Relaxed surfaces of IrCd4 (Im-3m)

Miller indices refer to the conventional cell with roughly a = 6.2 Å. A slab's termination, or an adsorbate's site, needn't be the most stable one. Unless it was free, the lattice is the bulk crystal's, which may come from another functional.

A (110) slab (32 Cd and 8 Ir atoms), relaxed in r2SCAN:
40
Lattice="6.2199 0 0 0 8.7963 0 0 0 31.9727" pbc="T T F"
Cd 1.401 0 7.281
Cd 4.819 0 7.281
Ir 3.11 0 9.312
Cd 1.586 2.256 9.404
Cd 4.633 2.256 9.404
Cd 1.586 6.54 9.404
Cd 4.633 6.54 9.404
Ir 0 4.398 9.553
Cd 1.566 0 11.56
Cd 4.654 0 11.56
Cd 1.574 4.398 11.653
Cd 4.646 4.398 11.653
Ir 0 0 13.74
Cd 1.553 2.199 13.804
Cd 4.667 2.199 13.804
Ir 3.11 4.398 13.835
Cd 1.553 6.598 13.804
Cd 4.667 6.598 13.804
Cd 1.545 0 15.957
Cd 4.675 0 15.957
Cd 1.545 4.398 16.016
Cd 4.675 4.398 16.016
Ir 3.11 0 18.138
Cd 1.553 2.2 18.169
Cd 4.667 2.2 18.169
Ir 0 4.398 18.232
Cd 1.553 6.597 18.169
Cd 4.667 6.597 18.169
Cd 1.574 0 20.319
Cd 4.646 0 20.319
Cd 1.566 4.398 20.413
Cd 4.654 4.398 20.413
Ir 0 0 22.419
Cd 1.586 2.142 22.569
Cd 4.633 2.142 22.569
Cd 1.586 6.654 22.569
Cd 4.633 6.654 22.569
Ir 3.11 4.398 22.661
Cd 1.401 4.398 24.692
Cd 4.819 4.398 24.692

A (110) slab (16 Cd and 4 Ir atoms), relaxed in r2SCAN with the first 10 atoms held:
20
Lattice="5.3866 0 0 -1.7955 5.0786 0 0 0 29.7736" pbc="T T F"
Cd 0.898 1.27 11.588
Cd 2.693 3.809 11.588
Ir 0 0 13.787
Cd 2.693 0 13.787
Cd -0.898 2.539 13.787
Cd 0.898 1.27 15.986
Cd 2.693 3.809 15.986
Cd 2.693 0 18.185
Cd -0.898 2.539 18.185
Ir 1.796 2.539 18.185
Cd 0.812 1.148 7.314
Cd 2.779 3.931 7.314
Cd 2.693 0 9.442
Cd -0.898 2.539 9.442
Ir 1.796 2.539 9.369
Cd 0.907 1.283 20.369
Cd 2.684 3.796 20.369
Ir 0 0 22.482
Cd 2.693 0 22.596
Cd -0.898 2.539 22.596

A (100) slab (40 Cd and 10 Ir atoms), relaxed in r2SCAN:
50
Lattice="6.2199 0 0 0 12.4399 0 0 0 29.9299" pbc="T T F"
Ir 0 0 7.383
Cd 1.56 1.576 8.772
Cd 4.66 1.576 8.772
Cd 1.56 10.859 8.767
Cd 4.66 10.859 8.767
Cd 1.468 4.765 8.948
Cd 4.752 4.765 8.948
Cd 1.468 7.678 8.941
Cd 4.752 7.678 8.941
Ir 3.11 3.137 10.268
Ir 3.11 9.301 10.266
Cd 1.563 10.877 11.849
Cd 4.656 10.877 11.849
Cd 1.569 1.57 11.861
Cd 4.651 1.57 11.861
Cd 1.582 4.629 11.97
Cd 4.638 4.629 11.97
Cd 1.577 7.796 11.954
Cd 4.642 7.796 11.954
Ir 0 0.01 13.364
Ir 0 6.209 13.422
Cd 1.557 10.889 14.922
Cd 4.663 10.889 14.922
Cd 1.555 1.555 14.965
Cd 4.665 1.555 14.965
Cd 1.553 4.661 15.008
Cd 4.667 4.661 15.008
Cd 1.555 7.775 14.965
Cd 4.665 7.775 14.965
Ir 3.11 9.341 16.508
Ir 3.11 3.1 16.566
Cd 1.533 7.754 17.976
Cd 4.687 7.754 17.976
Cd 1.528 10.921 17.96
Cd 4.692 10.921 17.96
Cd 1.541 1.54 18.069
Cd 4.679 1.54 18.069
Cd 1.547 4.673 18.08
Cd 4.673 4.673 18.08
Ir 0 6.249 19.664
Ir 0 12.413 19.662
Cd 1.642 7.872 20.989
Cd 4.578 7.872 20.989
Cd 1.642 10.785 20.982
Cd 4.578 10.785 20.982
Cd 1.55 1.534 21.158
Cd 4.67 1.534 21.158
Cd 1.55 4.691 21.163
Cd 4.67 4.691 21.163
Ir 3.11 3.11 22.547

A (211) slab (24 Cd and 6 Ir atoms), relaxed in r2SCAN:
30
Lattice="5.3866 0 0 0 8.7963 0 0 0 29.6157" pbc="T T F"
Cd 4.304 2.144 7.495
Cd 2.724 0.054 8.52
Cd 2.661 4.522 8.49
Ir 5.355 4.36 8.57
Cd 0.836 6.63 9.672
Cd 0.883 2.225 9.829
Cd 4.452 4.438 11.049
Ir 1.749 8.778 10.995
Cd 4.451 8.742 11.056
Cd 2.704 2.169 12.298
Cd 2.636 6.574 12.288
Cd 0.89 8.78 13.54
Cd 0.875 4.373 13.561
Ir 3.564 4.388 13.552
Cd 4.493 2.193 14.819
Cd 4.485 6.592 14.796
Cd 2.702 4.381 16.076
Ir 0.027 8.786 16.064
Cd 2.716 8.771 16.055
Cd 0.955 2.176 17.328
Cd 0.887 6.567 17.318
Cd 4.526 0.039 18.566
Cd 4.527 4.344 18.56
Ir 1.842 4.38 18.621
Cd 2.708 6.623 19.787
Cd 2.755 2.232 19.943
Ir 3.623 8.759 21.045
Cd 0.93 0.124 21.125
Cd 0.867 4.452 21.096
Cd 4.674 6.543 22.121

A (310) slab (48 Cd and 12 Ir atoms), relaxed in r2SCAN:
60
Lattice="6.2199 0 0 0 19.6692 0 0 0 26.1815" pbc="T T F"
Cd 1.667 19.661 7.377
Cd 4.553 19.661 7.377
Cd 1.654 2.795 8.302
Cd 4.566 2.795 8.302
Ir 3.11 7.85 8.343
Cd 1.405 12.888 8.284
Cd 4.814 12.888 8.284
Ir 0 17.844 8.344
Cd 1.551 5.891 9.125
Cd 4.669 5.891 9.125
Cd 1.593 15.865 9.144
Cd 4.627 15.865 9.144
Ir 0 3.93 10.058
Ir 3.11 13.833 10.092
Cd 1.555 8.882 10.18
Cd 4.665 8.882 10.18
Cd 1.563 18.707 10.28
Cd 4.657 18.707 10.28
Cd 1.542 1.993 11.224
Cd 4.678 1.993 11.224
Cd 1.585 11.833 11.159
Cd 4.635 11.833 11.159
Cd 1.541 4.931 12.037
Cd 4.679 4.931 12.037
Ir 0 9.873 12.099
Cd 1.559 14.771 12.097
Cd 4.661 14.771 12.097
Ir 3.11 0.037 12.196
Cd 1.558 7.873 13.044
Cd 4.662 7.873 13.044
Cd 1.558 17.697 13.138
Cd 4.662 17.697 13.138
Ir 3.11 5.864 13.986
Cd 1.541 0.97 14.145
Cd 4.679 0.97 14.145
Cd 1.559 10.799 14.085
Cd 4.661 10.799 14.085
Ir 0 15.697 14.083
Cd 1.542 3.907 14.958
Cd 4.678 3.907 14.958
Cd 1.585 13.737 15.023
Cd 4.635 13.737 15.023
Cd 1.563 6.863 15.901
Cd 4.657 6.863 15.901
Cd 1.555 16.688 16.002
Cd 4.665 16.688 16.002
Ir 0 1.971 16.123
Ir 3.11 11.737 16.089
Cd 1.593 9.705 17.037
Cd 4.627 9.705 17.037
Cd 1.551 0.01 17.057
Cd 4.669 0.01 17.057
Ir 0 7.726 17.838
Ir 3.11 17.72 17.839
Cd 1.654 3.106 17.879
Cd 4.566 3.106 17.879
Cd 1.405 12.682 17.898
Cd 4.814 12.682 17.898
Cd 1.667 5.909 18.804
Cd 4.553 5.909 18.804
